Relaxed structures from a DFT study of an ordered monolayer of the alcohol C18H38O (R-OH → RO* + H*, R = octadecyl, H* on a surface anion) on bare monoclinic ZrO2(-111)

They can include metastable forms, forms that only their symmetry keeps from distorting, and reference structures, such as a clean host or a free molecule. Many lattices were held, and may come from another functional. Learned potentials proposed many of the starting structures, and made any amorphous part.

A slab (36 C, 76 H, 26 O and 12 Zr atoms), relaxed in rev-vdW-DF2 with the first 12 atoms held:
150
Lattice="6.3199 3.705 0 -5.6504 3.705 0 0 0 54" pbc="T T F"
O -3.968 3.232 1
O 5.032 4.147 1.446
O -1.214 4.237 1.537
Zr -2.443 2.347 1.899
O 2.582 4.364 1.927
O 1.8 2.027 2.142
Zr 3.832 2.599 2.155
Zr 0.589 0.353 2.428
Zr 0.657 3.833 2.431
O 0.226 5.848 2.948
O -0.562 2.257 3.149
O -3.377 3.098 3.498
O 3.769 2.987 4.15
O 1.051 3.912 4.523
O 0.245 0.312 4.748
Zr -0.117 5.778 5.089
O -1.411 4.17 5.202
Zr -0.266 2.309 5.289
Zr -3.373 3.566 5.507
O -2.209 1.73 5.629
Zr 2.809 3.861 5.809
O 1.798 1.883 6.098
O 1.654 5.686 6.316
O 4.517 2.906 6.7
O -0.178 2.883 7.318
O -3.037 3.66 7.67
O 2.459 3.775 7.969
Zr 1.519 1.792 8.247
O 0.193 0.237 8.445
Zr 2.053 5.8 8.582
Zr 4.533 3.337 8.74
Zr -1.238 3.61 8.834
O 0.112 5.193 8.885
O -2.218 1.678 9.147
O -2.373 5.419 9.359
O 0.345 2.616 9.964
H 0.022 1.862 10.5
O 2.045 6.44 10.611
H 0.607 6.833 10.948
O 5.234 3.311 11.029
H -2.531 3.768 11.069
H -2.559 2.04 11.541
C -3.176 2.955 11.481
H 3.644 2.166 11.619
H -0.425 5.043 11.693
C -0.955 5.992 11.911
H 1.823 1.811 12.487
H 0.307 0.912 12.592
C -3.57 3.387 12.884
C 1.314 0.998 13.038
H 4.425 4.728 13.428
C -0.868 6.3 13.402
H 2.18 6.271 13.357
H -2.625 3.463 13.459
H 2.955 3.753 13.459
H 0.185 6.393 13.721
C 3.984 3.815 13.865
H -1.255 5.397 13.914
H 0.867 3.504 14.332
H -0.621 2.553 14.389
C 1.185 1.363 14.518
C 0.393 2.633 14.825
H 2.2 1.459 14.953
H 0.72 0.514 15.056
H -2.702 2.383 15.441
C 3.926 3.95 15.392
H 2.127 5.149 15.448
H 3.47 3.038 15.823
H 4.956 3.986 15.797
C 3.152 5.182 15.867
C 0.287 2.877 16.332
H -1.515 4.078 16.307
H -0.023 5.021 16.276
C -0.493 4.128 16.731
H -0.18 1.992 16.807
H 1.308 2.936 16.759
H -3.555 3.785 17.33
C 3.062 5.346 17.385
H 1.269 6.558 17.36
H -2.237 1.681 17.814
C -4.031 2.899 17.792
H 2.583 4.455 17.832
C -0.582 4.311 18.247
H -0.887 6.454 18.226
H -2.38 5.515 18.258
H -1.05 3.415 18.697
H 0.442 4.354 18.668
C -1.355 5.558 18.676
H 1.205 1.55 19.217
H -0.286 0.608 19.258
C -4.136 3.112 19.302
C 0.733 0.666 19.687
H -3.118 3.165 19.736
H 1.709 5.933 19.768
H 2.415 3.23 20.197
H 3.907 4.171 20.166
C -1.435 5.734 20.193
C 3.439 3.276 20.619
H -1.901 4.838 20.645
H -0.411 5.78 20.611
H 0.32 3.027 21.134
C 0.635 0.883 21.198
H -1.169 2.081 21.169
C -0.149 2.136 21.596
H -3.995 4.645 21.626
H -5.484 3.7 21.665
C 3.351 3.463 22.133
H 1.551 4.664 22.116
H 3.042 5.605 22.084
C 2.572 4.714 22.542
H 2.883 2.571 22.59
H 4.373 3.513 22.557
C -0.244 2.335 23.11
H -2.049 3.528 23.095
H -0.563 4.476 23.06
H 0.778 2.389 23.535
C -1.028 3.583 23.52
H -0.709 1.442 23.568
H -4.147 3.349 23.992
H 0.681 6.116 24.02
C 2.478 4.912 24.055
H 2.007 4.023 24.514
H 3.498 4.963 24.482
C 1.699 6.166 24.453
C -1.123 3.787 25.035
H -2.919 4.992 24.986
H -1.425 5.927 24.953
C -1.902 5.046 25.422
H -1.596 2.9 25.499
H -0.103 3.841 25.462
H 0.629 1.107 25.869
H 5.453 3.881 25.895
C 1.593 6.378 25.963
C 0.146 0.23 26.338
H -3.711 2.724 26.401
H 1.112 5.497 26.429
H 1.853 2.794 26.829
H 3.356 3.714 26.809
C -2.016 5.279 26.93
C 2.86 2.847 27.283
H -2.503 4.406 27.404
H -1.002 5.331 27.372
C 0.036 0.449 27.845
H -0.527 1.366 28.085
H -4.617 4.243 28.304
H 0.195 7.014 28.332
C 2.727 3.097 28.785
H 2.165 4.023 28.987
H 2.199 2.27 29.285
H 3.715 3.197 29.263

A slab (36 C, 76 H, 26 O and 12 Zr atoms), relaxed in rev-vdW-DF2 with the first 12 atoms held:
150
Lattice="6.3199 3.705 0 -5.6504 3.705 0 0 0 54" pbc="T T F"
O -3.968 3.232 1
O 5.032 4.147 1.446
O -1.214 4.237 1.537
Zr -2.443 2.347 1.899
O 2.582 4.364 1.927
O 1.8 2.027 2.142
Zr 3.832 2.599 2.155
Zr 0.589 0.353 2.428
Zr 0.657 3.833 2.431
O 0.226 5.848 2.948
O -0.562 2.257 3.149
O -3.377 3.098 3.498
O 3.767 2.971 4.14
O 1.046 3.911 4.522
O 0.246 0.316 4.751
Zr -0.1 5.776 5.059
O -1.398 4.168 5.229
Zr -0.27 2.312 5.336
Zr -3.365 3.569 5.515
O -2.218 1.726 5.619
Zr 2.791 3.866 5.777
O 1.807 1.876 6.094
O 1.65 5.696 6.309
O 4.532 2.927 6.647
O -0.205 2.806 7.387
O -3.004 3.643 7.711
O 2.46 3.76 7.898
Zr 1.529 1.778 8.255
O 0.222 0.203 8.487
Zr 4.541 3.309 8.611
Zr 2.069 5.766 8.569
O 0.105 5.195 8.88
Zr -1.248 3.593 8.986
O -2.21 1.586 9.16
O -2.34 5.461 9.38
O 0.526 2.688 9.936
O 2.106 6.334 10.608
H 0.291 2.167 10.727
H 0.101 6.156 11.016
H -2.832 2.973 11.132
H 0.074 0.394 11.2
O -1.828 3.239 11.23
C 0.983 6.731 11.367
H -0.609 4.652 12.022
H -2.335 5.089 12.068
C -1.616 4.261 12.225
H 1.402 4.329 12.635
H 2.917 5.198 12.762
C 1.18 6.482 12.862
C 1.892 5.164 13.171
H -4.574 3.614 13.309
H 0.185 6.503 13.348
H -1.178 1.658 13.483
H 0.232 2.712 13.636
C -1.674 3.761 13.667
C -0.798 2.553 14.009
H -2.715 3.54 13.956
H -1.369 4.621 14.295
H 2.313 2.747 14.538
H 3.777 3.731 14.621
C 1.947 4.879 14.669
C 2.754 3.635 15.033
H 0.918 4.78 15.067
H 2.38 5.754 15.191
C -0.764 2.3 15.523
H 5.901 3.867 15.496
H 1.057 1.126 15.555
H -1.802 2.212 15.899
C 0.027 1.064 15.955
H -0.345 3.193 16.026
C 2.828 3.404 16.541
H -2.496 4.97 16.482
H -1.011 5.924 16.526
C 3.615 2.159 16.944
H 1.801 3.334 16.95
H 3.278 4.294 17.022
C 0.086 0.878 17.475
H -3.77 3.372 17.492
H 1.054 6.143 17.452
H -0.944 0.832 17.879
H 0.547 1.771 17.938
C -4.797 3.332 17.907
H -1.661 3.523 18.408
H -0.163 4.453 18.446
C -1.954 5.667 18.456
H 2.672 1.918 18.875
H 4.168 2.851 18.918
C -1.187 4.412 18.867
C -4.719 3.144 19.424
H 1.884 4.702 19.384
H 3.387 5.626 19.42
C 2.363 5.589 19.842
H 0.577 6.814 19.843
H -4.241 4.031 19.881
H -0.819 2.077 20.336
H 0.681 3.002 20.38
C -1.106 4.221 20.38
C -0.345 2.964 20.796
H -2.131 4.184 20.799
H -0.63 5.11 20.838
H 2.741 3.248 21.31
H 4.239 4.179 21.353
C 2.447 5.394 21.357
H -3.398 2.577 21.816
C 3.214 4.136 21.771
H 1.423 5.354 21.778
H 0.024 0.63 22.265
H 1.521 1.562 22.307
C -0.27 2.774 22.31
C 0.496 1.519 22.725
H -1.296 2.732 22.725
H 0.202 3.663 22.77
H -2.055 5.502 23.236
C 3.295 3.94 23.287
H -0.561 6.437 23.284
C 4.065 2.685 23.701
H 2.27 3.896 23.705
H 3.765 4.83 23.747
C 0.577 1.325 24.239
H -3.276 3.83 24.22
H 1.552 6.595 24.179
C -4.298 3.778 24.644
H -0.447 1.276 24.657
H 1.045 2.216 24.699
H -1.199 4.041 25.13
C 4.149 2.476 25.215
H 0.294 4.976 25.171
H 3.127 2.422 25.637
C -0.724 4.921 25.603
H 4.62 3.361 25.685
H -2.414 2.358 26.092
H 2.412 5.132 26.054
C -4.205 3.564 26.155
C -3.428 2.301 26.53
H -5.223 3.511 26.584
H -3.727 4.445 26.626
H -0.327 2.546 26.99
H 1.172 3.474 27.02
C -0.616 4.686 27.111
C 0.162 3.415 27.467
H -1.631 4.631 27.549
H -0.134 5.56 27.588
C 2.992 5.779 28.036
H 3.553 4.861 28.275
H -2.819 2.917 28.531
H 1.993 5.689 28.49
C 0.286 3.165 28.97
H 0.856 2.245 29.176
H -0.703 3.056 29.441
H 0.803 3.997 29.475

A slab (36 C, 76 H, 26 O and 12 Zr atoms), relaxed in rev-vdW-DF2 with the first 12 atoms held:
150
Lattice="6.3199 3.705 0 -5.6504 3.705 0 0 0 54" pbc="T T F"
O -3.968 3.232 1
O 5.032 4.147 1.446
O -1.214 4.237 1.537
Zr -2.443 2.347 1.899
O 2.582 4.364 1.927
O 1.8 2.027 2.142
Zr 3.832 2.599 2.155
Zr 0.589 0.353 2.428
Zr 0.657 3.833 2.431
O 0.226 5.848 2.948
O -0.562 2.257 3.149
O -3.377 3.098 3.498
O 3.755 2.943 4.15
O 1.044 3.907 4.529
O 0.247 0.31 4.747
Zr -0.101 5.766 5.058
Zr -0.281 2.304 5.331
O -1.394 4.164 5.289
Zr -3.381 3.542 5.512
O -2.237 1.718 5.562
Zr 2.778 3.878 5.807
O 1.804 1.86 6.105
O 1.64 5.693 6.341
O 4.579 2.983 6.64
O -0.247 2.671 7.397
O -3.073 3.616 7.686
O 2.418 3.734 7.905
Zr 1.493 1.751 8.222
Zr 4.601 3.247 8.596
Zr 2.136 5.712 8.759
O -5.33 3.822 8.889
O 0.101 5.106 8.863
O -2.118 1.506 8.997
Zr -1.372 3.581 8.97
O -2.35 5.5 9.306
O 0.34 2.631 10.024
H 0.113 1.837 10.549
O -2.913 3.196 10.514
H 1.238 3.756 10.466
O 1.922 4.49 10.667
H 2.396 1.42 11.213
C -3.439 4.074 11.5
H 4.154 3.201 11.645
H -4.543 3.931 11.552
H 4.365 4.97 11.821
C 2.336 4.302 12.025
C 3.828 4.092 12.219
H 1.786 3.423 12.41
H -0.874 3.128 12.563
H 2 5.174 12.612
H -0.968 4.885 12.735
C -2.89 3.863 12.914
C -1.376 3.934 13.129
H -3.245 2.903 13.323
H -3.368 4.642 13.541
H 0.421 6.688 13.565
H -0.228 1.037 13.734
C 4.107 3.887 13.709
H 3.602 2.964 14.053
C 5.582 3.827 14.09
H 3.632 4.71 14.279
H 0.908 2.912 14.502
C -1.067 3.798 14.627
H 0.92 4.671 14.667
H -1.56 2.882 15.006
C 0.409 3.755 15.02
H -1.557 4.633 15.168
H -4.217 2.8 15.527
C 5.781 3.684 15.601
H 1.437 0.851 15.685
C -4.727 3.641 16.035
H -0.386 6.476 15.953
H -1.048 0.821 16.111
H 2.587 2.719 16.441
C 0.615 3.61 16.53
H 2.599 4.476 16.598
H 0.101 2.695 16.883
C 2.084 3.562 16.954
H 0.112 4.45 17.049
H -2.566 2.617 17.438
C -4.536 3.506 17.544
H -2.555 4.374 17.589
H 1.271 6.299 17.904
C -3.065 3.462 17.954
H 0.613 0.646 18.057
H 4.249 2.528 18.377
C 2.281 3.426 18.464
H 4.267 4.285 18.527
H 1.764 2.514 18.822
C 3.75 3.375 18.888
H 1.78 4.271 18.977
H -0.883 2.437 19.35
C -2.852 3.33 19.46
H -0.868 4.195 19.496
H -3.362 2.419 19.827
C -1.379 3.284 19.864
H -3.348 4.176 19.976
H 0.268 6.053 20.31
C 3.949 3.244 20.398
H -0.386 0.401 20.454
H 3.434 2.333 20.76
C 5.419 3.196 20.818
H 3.449 4.09 20.909
H 0.797 2.254 21.278
C -1.17 3.156 21.371
H 0.818 4.012 21.42
H -1.686 2.247 21.737
C 0.301 3.105 21.785
H -1.665 4.004 21.883
H 1.936 5.871 22.234
C -0.029 6.775 22.329
H -4.36 3.924 22.374
H -0.546 5.868 22.695
C 1.442 6.723 22.742
H 5.126 3.92 22.838
H 2.457 2.069 23.229
C 0.495 2.98 23.296
H 2.486 3.828 23.355
H -0.028 2.075 23.659
C 1.961 2.926 23.725
H -0.003 3.832 23.798
H -2.712 1.974 24.151
H -2.674 3.733 24.271
C 1.652 6.599 24.252
H 1.131 5.697 24.623
C -3.195 2.835 24.656
H -5.155 3.749 24.761
C 2.15 2.814 25.238
H -1.55 5.586 25.174
H 4.15 3.641 25.283
H 1.619 1.917 25.61
C 3.616 2.749 25.664
H 1.661 3.676 25.734
H -1.028 1.78 26.045
H -0.965 3.537 26.122
C -2.966 2.726 26.164
C -1.485 2.657 26.541
H 2.831 5.538 26.555
H -3.435 3.592 26.671
H 0.102 5.357 27.148
C 3.81 2.648 27.177
H 0.201 7.128 27.245
H -2.395 5.476 27.556
C -0.371 6.251 27.588
H 3.347 3.528 27.662
C -1.237 2.584 28.046
H -0.16 2.526 28.275
H -1.721 1.699 28.489
H -1.64 3.472 28.559
H -0.257 6.184 28.682

A slab (18 C, 38 H, 25 O and 12 Zr atoms), relaxed in rev-vdW-DF2 with the first 12 atoms held:
93
Lattice="6.3199 3.705 0 -5.6504 3.705 0 0 0 54" pbc="T T F"
O -3.968 3.232 1
O 5.032 4.147 1.446
O -1.214 4.237 1.537
Zr -2.443 2.347 1.899
O 2.582 4.364 1.927
O 1.8 2.027 2.142
Zr 3.832 2.599 2.155
Zr 0.589 0.353 2.428
Zr 0.657 3.833 2.431
O 0.226 5.848 2.948
O -0.562 2.257 3.149
O -3.377 3.098 3.498
O 3.775 2.998 4.137
O 1.054 3.923 4.522
O 0.247 0.33 4.746
Zr -0.101 5.783 5.053
O -1.401 4.169 5.152
Zr -0.272 2.322 5.345
Zr -3.363 3.615 5.505
O -2.198 1.735 5.69
Zr 2.788 3.862 5.778
O 1.784 1.914 6.117
O 1.665 5.71 6.304
O 4.48 2.842 6.637
O -0.156 3.014 7.395
O -2.929 3.705 7.622
O 2.489 3.824 7.921
O 0.185 0.285 8.086
Zr 1.567 1.788 8.334
Zr 2.083 5.858 8.474
Zr 4.595 3.408 8.567
Zr -1.261 3.647 8.928
O 0.237 5.363 9.132
O -2.18 1.657 9.222
O -2.222 5.553 9.296
O 0.412 2.631 9.971
O -3.776 3.633 10.018
H 0.225 2.022 10.709
H -1.37 4.174 11.295
C -4.147 3.548 11.377
H -5.224 3.83 11.506
H 2.244 6.198 11.721
H 2.313 1.771 11.954
H 0.923 4.337 12.236
C -1.811 3.981 12.291
C -3.273 4.421 12.279
H -1.747 2.89 12.47
H -0.958 5.812 13.057
H 3.292 4.623 13.214
C 0.524 4.245 13.265
H -3.68 4.367 13.307
C -0.926 4.728 13.286
H 0.554 3.164 13.507
H 1.381 6.087 14.008
H -0.67 1.264 14.244
C 2.876 4.538 14.239
C 1.421 5.004 14.241
H -1.341 4.616 14.308
H 2.918 3.461 14.491
H -2.62 2.697 14.967
C 3.747 5.324 15.217
C -1.112 1.172 15.257
H 1.635 1.616 15.297
H 1.012 4.904 15.266
H 5.258 3.8 15.511
H -0.318 3.046 16
H 3.316 5.234 16.233
C 1.192 1.525 16.308
C -0.269 1.969 16.255
H -1.718 5.654 16.313
H -4.41 4.153 16.563
H 2.003 3.395 17.037
H -0.716 1.879 17.266
C 2.045 2.32 17.297
C -2.149 5.564 17.33
H 0.595 5.913 17.306
H -2.111 4.486 17.579
H 4.367 3.709 18.051
H -3.4 2.484 18.228
H 1.608 2.237 18.312
C 4.382 2.633 18.312
C 0.175 5.836 18.329
H 0.181 4.756 18.577
H 0.4 0.255 19.07
H 3.953 2.562 19.331
C 2.533 6.077 19.259
C 1.089 6.581 19.301
H 2.542 4.992 19.469
H -2.838 4.176 20.038
H -1.821 2.72 20.152
C -2.856 3.091 20.233
H 0.694 6.481 20.33
H -3.183 2.946 21.275

A slab (18 C, 38 H, 25 O and 12 Zr atoms), relaxed in rev-vdW-DF2 with the first 12 atoms held:
93
Lattice="6.3199 3.705 0 -5.6504 3.705 0 0 0 54" pbc="T T F"
O -3.968 3.232 1
O 5.032 4.147 1.446
O -1.214 4.237 1.537
Zr -2.443 2.347 1.899
O 2.582 4.364 1.927
O 1.8 2.027 2.142
Zr 3.832 2.599 2.155
Zr 0.589 0.353 2.428
Zr 0.657 3.833 2.431
O 0.226 5.848 2.948
O -0.562 2.257 3.149
O -3.377 3.098 3.498
O 3.773 2.986 4.153
O 1.056 3.921 4.532
O 0.245 0.313 4.757
Zr -0.129 5.786 5.099
O -1.419 4.175 5.163
Zr -0.267 2.324 5.295
Zr -3.362 3.595 5.492
O -2.215 1.743 5.646
Zr 2.858 3.823 5.824
O 1.77 1.903 6.099
O 1.659 5.671 6.325
O 4.524 2.874 6.725
O -0.218 2.912 7.337
O -3.057 3.705 7.622
O 2.456 3.767 7.99
Zr 1.487 1.812 8.264
Zr 1.972 5.798 8.392
O 0.193 0.222 8.473
Zr -1.302 3.624 8.87
Zr 4.502 3.365 8.964
O 0.118 5.218 9.024
O -2.461 1.842 9.282
O -2.421 5.384 9.403
O 0.229 2.535 9.953
H -0.145 1.761 10.439
H -4.305 3.339 10.797
O 5.025 3.573 10.883
H 0.154 5.46 11.529
H -1.943 3.138 11.753
C -4.718 3.344 11.829
C 0.163 6.536 11.798
H 0.933 0.706 12.128
H 2.607 5.208 12.38
C -3.776 2.551 12.731
H 0.432 3.022 12.771
C -2.37 3.155 12.777
H -0.28 6.624 12.81
H -2.432 4.223 13.064
H -1.359 1.356 13.407
C -1.423 2.415 13.72
H 2.776 2.858 13.827
C -0.018 3.018 13.784
H 2.128 6.22 13.756
H -0.089 4.082 14.086
H 0.968 1.212 14.465
H -1.861 2.407 14.738
C 0.905 2.28 14.754
C 2.314 2.867 14.835
H -0.555 6.444 14.936
H 2.25 3.934 15.127
H -2.353 4.768 15.52
C 3.219 2.126 15.821
H 0.449 2.286 15.765
C 4.62 2.726 15.937
H 1.746 6.269 15.987
H 4.543 3.787 16.245
H -0.057 4.617 16.61
H 2.74 2.12 16.82
C -0.121 5.682 16.911
H -2.246 2.395 17.038
C 1.289 6.269 16.997
H -5.093 3.629 17.297
H 2.268 4.456 17.658
H -0.581 5.681 17.92
C -2.705 2.403 18.047
C 2.206 5.519 17.963
H 0.07 2.259 18.088
H -2.769 3.468 18.34
H 4.594 4.301 18.73
C -1.79 1.663 19.023
H 1.75 5.516 18.973
H 2.429 2.1 19.129
C -0.381 2.253 19.101
H -0.443 3.315 19.408
H 0.605 0.441 19.746
H -2.247 1.672 20.032
C 0.545 1.501 20.058
C 1.952 2.097 20.124
H 1.925 3.142 20.477
H 2.604 1.528 20.806
H 0.096 1.495 21.068

A slab (18 C, 38 H, 25 O and 12 Zr atoms), relaxed in rev-vdW-DF2 with the first 12 atoms held:
93
Lattice="6.3199 3.705 0 -5.6504 3.705 0 0 0 54" pbc="T T F"
O -3.968 3.232 1
O 5.032 4.147 1.446
O -1.214 4.237 1.537
Zr -2.443 2.347 1.899
O 2.582 4.364 1.927
O 1.8 2.027 2.142
Zr 3.832 2.599 2.155
Zr 0.589 0.353 2.428
Zr 0.657 3.833 2.431
O 0.226 5.848 2.948
O -0.562 2.257 3.149
O -3.377 3.098 3.498
O 3.768 2.985 4.145
O 1.05 3.908 4.519
O 0.247 0.317 4.748
Zr -0.105 5.772 5.065
O -1.406 4.169 5.206
Zr -0.269 2.31 5.305
Zr -3.373 3.566 5.516
O -2.208 1.727 5.633
Zr 2.789 3.873 5.796
O 1.804 1.881 6.106
O 1.649 5.69 6.303
O 4.523 2.912 6.662
O -0.17 2.892 7.342
O -2.999 3.646 7.683
O 2.481 3.776 7.944
Zr 1.553 1.79 8.263
O 0.227 0.229 8.448
Zr 4.559 3.311 8.63
Zr 2.081 5.804 8.633
Zr -1.231 3.584 8.882
O 0.114 5.222 8.917
O -2.125 1.617 9.167
O -2.338 5.431 9.385
O 0.428 2.645 9.951
O -4.103 2.722 10.541
H 0.211 1.947 10.601
H 6.113 3.702 11.115
C -4.869 3.357 11.526
H 0.313 4.606 11.464
H -4.329 4.266 11.876
C 0.126 5.067 12.45
H -0.874 5.545 12.4
H -1.089 2.532 12.45
C 1.191 6.134 12.709
H 2.153 5.649 12.946
H 1.089 3.416 13.442
C -1.031 2.994 13.457
C 0.137 3.977 13.522
H 4.164 4.147 13.484
H -1.986 3.542 13.586
H 0.91 6.738 13.591
H 0.041 1.359 14.375
C -0.919 1.893 14.514
H 3.124 2.064 14.479
H 0.15 4.446 14.526
C 4.248 4.595 14.496
H 3.297 5.134 14.667
H -0.327 6.637 15.381
H -0.857 2.358 15.518
C 3.207 2.493 15.498
C 4.375 3.48 15.533
H -3.604 3.666 15.478
H 2.26 3.039 15.674
H -1.376 4.508 16.328
H 4.446 3.927 16.544
C -3.494 4.091 16.496
C -2.315 5.064 16.514
H 1.652 5.267 16.496
H 1.219 0.941 16.694
H -2.424 2.392 17.298
C -3.354 2.952 17.507
H 0.579 3.196 17.494
H -2.212 5.493 17.531
C 1.781 5.691 17.512
H 0.851 6.251 17.725
H 2.84 3.971 18.3
H -0.477 1.109 18.422
H -3.226 3.379 18.521
C 0.715 3.606 18.515
C 1.92 4.547 18.518
H -0.202 4.188 18.73
H 1.749 1.877 19.311
C -0.378 1.5 19.453
C 0.822 2.448 19.508
H 2.057 4.965 19.534
H -1.303 2.073 19.647
H 5.179 3.357 20.34
H -5.015 3.451 20.264
C -0.281 0.335 20.435
H 0.924 2.852 20.534
H -0.253 0.695 21.476
